Relaxed structures: Fd-3m LiGa(100) on I-42m Cu2CdSiTe4(001)

2 cells of LiGa(100) on 1 of Cu2CdSiTe4(001), with [010] along [100]; the film is strained by −0.3% and −0.3% in the plane and +0.4% along its normal. The learned potential PET-MAD placed the film on the substrate, for up to three pairs of terminations. DFT then relaxed up to 6 Å on each side of the interface, with the rest of the substrate held and the rest of the film rigid, and the same atoms of each slab alone.

The interface (4 Cd, 8 Cu, 16 Ga, 16 Li, 4 Si and 16 Te atoms), relaxed in r2SCAN+rVV10:
64
Lattice="6.1193 0 0 0 6.1193 0 0 0 48" pbc="T T F"
Cu 3.054 0.032 6.588
Te 4.938 1.543 6.596
Te 1.202 4.6 6.592
Cd 3.054 3.055 8.132
Si 6.117 0.001 8.228
Te 1.423 1.406 9.802
Te 4.691 4.713 9.796
Cu 3.06 0 11.15
Cu 0 3.06 11.15
Te 4.465 1.655 12.506
Te 1.655 4.465 12.506
Cd 0 0 14.097
Si 3.06 3.06 14.097
Te 1.655 1.655 15.688
Te 4.465 4.465 15.688
Cu 3.06 0 17.044
Cu 0 3.06 17.044
Te 4.714 1.405 18.4
Te 1.405 4.714 18.4
Si 0 0 19.991
Cd 3.06 3.06 19.991
Te 1.405 1.405 21.582
Te 4.714 4.714 21.582
Cu 3.06 0 22.938
Cu 0 3.06 22.938
Te 4.476 1.644 24.268
Te 1.675 4.461 24.292
Cd 6.112 0.004 25.839
Si 3.01 2.963 25.9
Te 4.471 4.389 27.519
Te 1.533 1.558 27.674
Li 1.344 4.362 28.571
Cu 5.379 2.335 29.047
Li 3.449 0.392 29.542
Ga 0.333 0.402 30.173
Ga 3.486 3.35 30.275
Li 1.857 4.915 31.536
Ga 5 4.934 31.634
Ga 1.871 1.892 31.666
Li 5.082 1.946 31.677
Li 0.396 0.335 33.218
Ga 3.464 0.372 33.229
Li 3.452 3.432 33.236
Ga 0.427 3.457 33.295
Li 1.946 1.884 34.838
Ga 5.003 1.9 34.832
Ga 1.946 4.978 34.847
Li 4.991 4.977 34.838
Ga 0.416 0.375 36.422
Li 3.474 0.375 36.441
Li 0.415 3.434 36.441
Ga 3.475 3.435 36.422
Ga 1.948 1.906 37.976
Li 5.005 1.904 38.01
Li 1.945 4.963 38.01
Ga 5.007 4.965 37.976
Li 0.418 0.376 39.559
Ga 3.478 0.374 39.601
Ga 0.418 3.433 39.601
Li 3.477 3.435 39.559
Ga 5.007 1.904 41.108
Ga 1.947 4.964 41.108
Li 1.946 1.901 41.536
Li 5.006 4.961 41.536

The slab of I-42m Cu2CdSiTe4(001) alone (4 Cd, 8 Cu, 4 Si and 16 Te atoms), relaxed in r2SCAN+rVV10:
32
Lattice="6.1193 0 0 0 6.1193 0 0 0 34.56" pbc="T T F"
Cu 3.054 0.032 6.827
Te 4.938 1.543 6.835
Te 1.202 4.6 6.831
Cd 3.054 3.055 8.371
Si 6.117 0.001 8.467
Te 1.423 1.406 10.04
Te 4.691 4.713 10.035
Cu 3.06 0 11.389
Cu 0 3.06 11.389
Te 4.465 1.655 12.745
Te 1.655 4.465 12.745
Cd 0 0 14.336
Si 3.06 3.06 14.336
Te 1.655 1.655 15.927
Te 4.465 4.465 15.927
Cu 3.06 0 17.283
Cu 0 3.06 17.283
Te 4.714 1.405 18.639
Te 1.405 4.714 18.639
Si 0 0 20.23
Cd 3.06 3.06 20.23
Te 1.405 1.405 21.821
Te 4.714 4.714 21.821
Cu 3.06 0 23.177
Cu 0 3.06 23.177
Te 4.487 1.65 24.527
Te 1.634 4.466 24.528
Si 3.06 3.057 26.102
Cd 0 6.118 26.189
Te 1.861 1.523 27.75
Cu 0 3.053 27.776
Te 4.262 4.588 27.75

The strained slab of Fd-3m LiGa(100) alone (16 Ga and 16 Li atoms), relaxed in r2SCAN+rVV10:
32
Lattice="6.1193 0 0 0 6.1193 0 0 0 25.6" pbc="T T F"
Li 3.506 0.397 6.777
Li 0.446 3.457 6.777
Ga 0.447 0.398 7.247
Ga 3.506 3.457 7.247
Ga 1.976 1.928 8.785
Li 5.036 1.927 8.796
Li 1.977 4.986 8.796
Ga 5.036 4.988 8.785
Li 0.447 0.398 10.358
Ga 3.505 0.398 10.41
Ga 0.446 3.458 10.41
Li 3.507 3.457 10.358
Li 1.975 1.928 11.982
Ga 5.035 1.927 11.975
Ga 1.976 4.987 11.975
Li 5.035 4.988 11.982
Ga 0.446 0.398 13.563
Li 3.504 0.398 13.582
Li 0.445 3.457 13.582
Ga 3.506 3.458 13.563
Ga 1.978 1.929 15.117
Ga 5.037 4.988 15.117
Li 5.035 1.927 15.151
Li 1.975 4.986 15.151
Li 0.448 0.399 16.7
Ga 3.508 0.397 16.742
Ga 0.449 3.456 16.742
Li 3.507 3.458 16.7
Ga 5.037 1.927 18.249
Ga 1.977 4.987 18.249
Li 1.976 1.924 18.676
Li 5.036 4.984 18.676
